Relaxed structures: Im-3m Cs(100) on P42/mnm V8N(100)

2 cells of Cs(100) on 3 of V8N(100), with [011] along [010]; the film is strained by +1.7% and −0.5% in the plane and −0.6% along its normal. The learned potential PET-MAD placed the film on the substrate, for up to three pairs of terminations. DFT then relaxed up to 6 Å on each side of the interface, with the rest of the substrate held and the rest of the film rigid, and the same atoms of each slab alone.

The interface (Cs8N9V72), relaxed in r2SCAN+rVV10:
89
Lattice="0 8.6726 0 -8.8615 0 0 0 0 38.4" pbc="T T F"
V -5.913 7.174 7.392
V -2.96 7.174 7.392
V -0.006 7.174 7.392
V -7.386 5.369 7.805
V -4.432 5.369 7.805
V -1.478 5.369 7.805
V -5.91 3.298 7.877
V -2.956 3.298 7.877
V -0.002 3.298 7.877
V -7.387 1.157 8.032
V -4.433 1.157 8.032
V -1.48 1.157 8.032
N -5.912 8.618 8.628
N -2.958 8.618 8.628
N -0.004 8.618 8.628
V -7.388 7.683 9.714
V -4.434 7.683 9.714
V -1.481 7.683 9.714
V -5.908 5.475 9.812
V -2.954 5.475 9.812
V 0 5.475 9.812
V -7.386 3.352 9.9
V -4.432 3.352 9.9
V -1.478 3.352 9.9
V -5.909 1.304 10.102
V -2.955 1.304 10.102
V -0.001 1.304 10.102
V -7.385 5.709 11.759
V -4.431 5.709 11.759
V -1.477 5.709 11.759
V -8.86 7.684 11.981
V -5.906 7.684 11.981
V -2.952 7.684 11.981
V -7.385 1.101 12.098
V -4.431 1.101 12.098
V -1.477 1.101 12.098
V -5.908 3.359 12.115
V -2.954 3.359 12.115
V 0 3.359 12.115
N -7.385 4.336 13.093
N -4.431 4.336 13.093
N -1.477 4.336 13.093
V -8.861 5.317 14.073
V -5.908 5.317 14.073
V -2.954 5.316 14.073
V -7.384 7.581 14.102
V -4.429 7.582 14.102
V -1.476 7.582 14.102
V -5.907 0.989 14.213
V -2.953 0.989 14.213
V 0.001 0.989 14.213
V -7.384 2.982 14.453
V -4.432 2.982 14.451
V -1.475 2.982 14.452
V -5.905 7.353 16.078
V -2.953 7.353 16.078
V -0.001 7.352 16.078
V -7.384 5.306 16.303
V -4.432 5.311 16.3
V -1.475 5.311 16.3
V -8.86 3.223 16.399
V -5.908 3.222 16.398
V -2.953 3.223 16.398
V -7.384 1.003 16.472
V -4.427 1 16.471
V -1.479 1 16.471
N -5.904 0.019 17.513
N -2.953 0.015 17.516
N -0.002 0.018 17.513
V -7.384 7.54 18.207
V -4.427 7.545 18.237
V -1.479 7.545 18.237
V -5.897 5.339 18.396
V -2.954 5.346 18.368
V -0.007 5.338 18.396
V -4.432 3.348 18.463
V -1.475 3.349 18.465
V -7.383 3.358 18.454
V -5.902 1.418 18.79
V -2.952 1.444 18.772
V -0.005 1.419 18.788
Cs -7.401 7.314 21.597
Cs -3.002 4.349 21.827
Cs -2.968 8.456 21.887
Cs -7.427 3.106 22.174
Cs -2.994 3.181 26.42
Cs -7.425 7.517 26.42
Cs -7.424 3.185 29.479
Cs -2.994 7.521 29.479

The strained slab of Im-3m Cs(100) alone (Cs8), relaxed in r2SCAN+rVV10:
8
Lattice="0 8.6726 0 -8.8615 0 0 0 0 22.4" pbc="T T F"
Cs -3.058 3.308 6.516
Cs -7.445 7.615 6.55
Cs -7.515 3.255 9.655
Cs -3.081 7.6 9.675
Cs -3.065 3.241 12.824
Cs -7.496 7.577 12.824
Cs -7.496 3.245 15.884
Cs -3.065 7.581 15.884

The interface (Cs8N9V72), relaxed in r2SCAN+rVV10:
89
Lattice="0 8.6726 0 -8.8615 0 0 0 0 38.4" pbc="T T F"
V -5.915 1.236 7.618
V -2.961 1.236 7.618
V -0.007 1.236 7.618
V -7.381 3.187 7.709
V -4.427 3.187 7.709
V -1.473 3.187 7.709
V -5.911 7.429 9.06
V -2.958 7.429 9.06
V -0.004 7.429 9.06
V -7.384 5.439 9.434
V -4.43 5.439 9.434
V -1.476 5.439 9.434
V -7.387 1.098 9.612
V -4.433 1.098 9.612
V -1.48 1.098 9.612
V -5.907 3.263 9.614
V -2.954 3.263 9.614
V 0 3.263 9.614
N -5.911 8.632 10.521
N -2.957 8.632 10.521
N -0.003 8.632 10.521
V -8.86 5.497 11.491
V -5.906 5.497 11.491
V -2.952 5.497 11.491
V -7.388 7.683 11.491
V -4.434 7.683 11.491
V -1.481 7.683 11.491
V -7.384 3.375 11.663
V -4.431 3.375 11.663
V -1.477 3.375 11.663
V -5.909 1.338 11.889
V -2.956 1.338 11.889
V -0.002 1.338 11.889
V -7.385 5.698 13.487
V -4.431 5.698 13.487
V -1.477 5.698 13.487
V -5.908 7.677 13.748
V -2.954 7.677 13.748
V 0 7.677 13.748
V -7.385 1.101 13.854
V -4.431 1.101 13.854
V -1.477 1.101 13.854
V -5.908 3.359 13.871
V -2.954 3.359 13.871
V 0 3.359 13.871
N -7.384 4.333 14.841
N -4.431 4.334 14.842
N -1.476 4.334 14.842
V -8.86 5.334 15.78
V -5.909 5.333 15.779
V -2.954 5.337 15.775
V -7.382 7.601 15.822
V -4.432 7.603 15.824
V -1.476 7.604 15.821
V -8.86 1.018 15.954
V -5.908 1.016 15.955
V -2.953 1.018 15.96
V -7.384 3.001 16.228
V -4.432 3.001 16.23
V -1.476 3.002 16.232
V -8.86 7.364 17.803
V -5.908 7.364 17.807
V -2.953 7.367 17.805
V -7.382 5.321 17.97
V -4.434 5.325 17.955
V -1.473 5.334 17.953
V -7.382 0.892 18.175
V -4.431 0.897 18.195
V -1.476 0.906 18.207
V -5.904 3.189 18.221
V -2.956 3.2 18.215
V -0.001 3.202 18.213
N -8.86 0.085 19.311
N -5.905 0.094 19.326
N -2.953 0.071 19.318
V -2.946 5.358 19.821
V -0.023 5.395 19.849
V -5.881 5.381 19.854
V -7.377 7.495 19.863
V -4.441 7.492 19.875
V -1.468 7.503 19.872
Cs -7.817 1.9 21.669
Cs -3.512 1.818 21.825
Cs -2.631 5.975 23.262
Cs -7.143 6.303 23.575
Cs -7.966 2.155 27.499
Cs -3.535 6.492 27.499
Cs -3.535 2.159 30.559
Cs -7.966 6.496 30.559

The interface (Cs8N9V72), relaxed in r2SCAN+rVV10:
89
Lattice="0 8.6726 0 -8.8615 0 0 0 0 38.4" pbc="T T F"
V -7.387 1.058 7.076
V -4.433 1.058 7.076
V -1.479 1.058 7.076
V -5.911 3.21 7.118
V -2.957 3.21 7.118
V -0.003 3.21 7.118
N -7.389 4.445 7.643
N -4.435 4.445 7.643
N -1.481 4.445 7.643
V -7.39 7.572 8.748
V -4.436 7.572 8.748
V -1.482 7.572 8.748
V -5.91 5.258 8.751
V -2.956 5.258 8.751
V -0.002 5.258 8.751
V -5.909 1.021 8.961
V -2.955 1.021 8.961
V -0.002 1.021 8.961
V -7.385 3.058 9.141
V -4.431 3.058 9.141
V -1.477 3.058 9.141
V -5.908 7.333 10.708
V -2.954 7.333 10.708
V 0 7.333 10.708
V -7.384 5.358 10.973
V -4.43 5.358 10.973
V -1.476 5.358 10.973
V -7.385 0.991 11.137
V -4.431 0.991 11.137
V -1.477 0.991 11.137
V -5.908 3.259 11.116
V -2.954 3.259 11.116
V 0 3.259 11.116
N -5.908 0 12.09
N -2.954 0 12.09
N 0 0 12.09
V -5.908 5.437 13.085
V -2.954 5.437 13.085
V 0 5.437 13.085
V -7.385 7.695 13.067
V -4.431 7.695 13.067
V -1.477 7.695 13.067
V -7.385 3.341 13.19
V -4.431 3.341 13.19
V -1.477 3.341 13.19
V -5.908 1.362 13.451
V -2.954 1.362 13.451
V 0 1.362 13.451
V -7.388 5.665 15.041
V -4.44 5.678 15.043
V -1.485 5.67 15.033
V -5.907 7.722 15.316
V -2.955 7.73 15.309
V 0 7.721 15.294
V -7.383 1.134 15.466
V -4.436 1.136 15.469
V -1.478 1.138 15.46
V -5.916 3.303 15.483
V -2.965 3.301 15.482
V -0.01 3.295 15.492
N -7.372 4.296 16.422
N -4.416 4.306 16.409
N -1.465 4.3 16.407
V -8.846 5.434 17.218
V -5.886 5.427 17.234
V -2.928 5.443 17.216
V -7.402 7.594 17.352
V -4.448 7.606 17.406
V -1.509 7.598 17.357
V -5.943 1.047 17.572
V -2.979 1.062 17.559
V -0.031 1.052 17.559
V -7.437 3.122 17.913
V -4.487 3.131 17.899
V -1.553 3.123 17.905
V -1.095 5.373 19.324
V -2.97 7.216 19.347
V -0.045 7.322 19.251
V -7.046 5.42 19.41
V -4 5.368 19.364
V -5.976 7.137 19.35
Cs -4.679 1.709 21.19
Cs -0.202 1.966 21.346
Cs -0.476 6.41 22.832
Cs -4.851 6.051 23.176
Cs -4.548 1.935 27.165
Cs -0.117 6.271 27.165
Cs -0.117 1.939 30.225
Cs -4.547 6.276 30.225
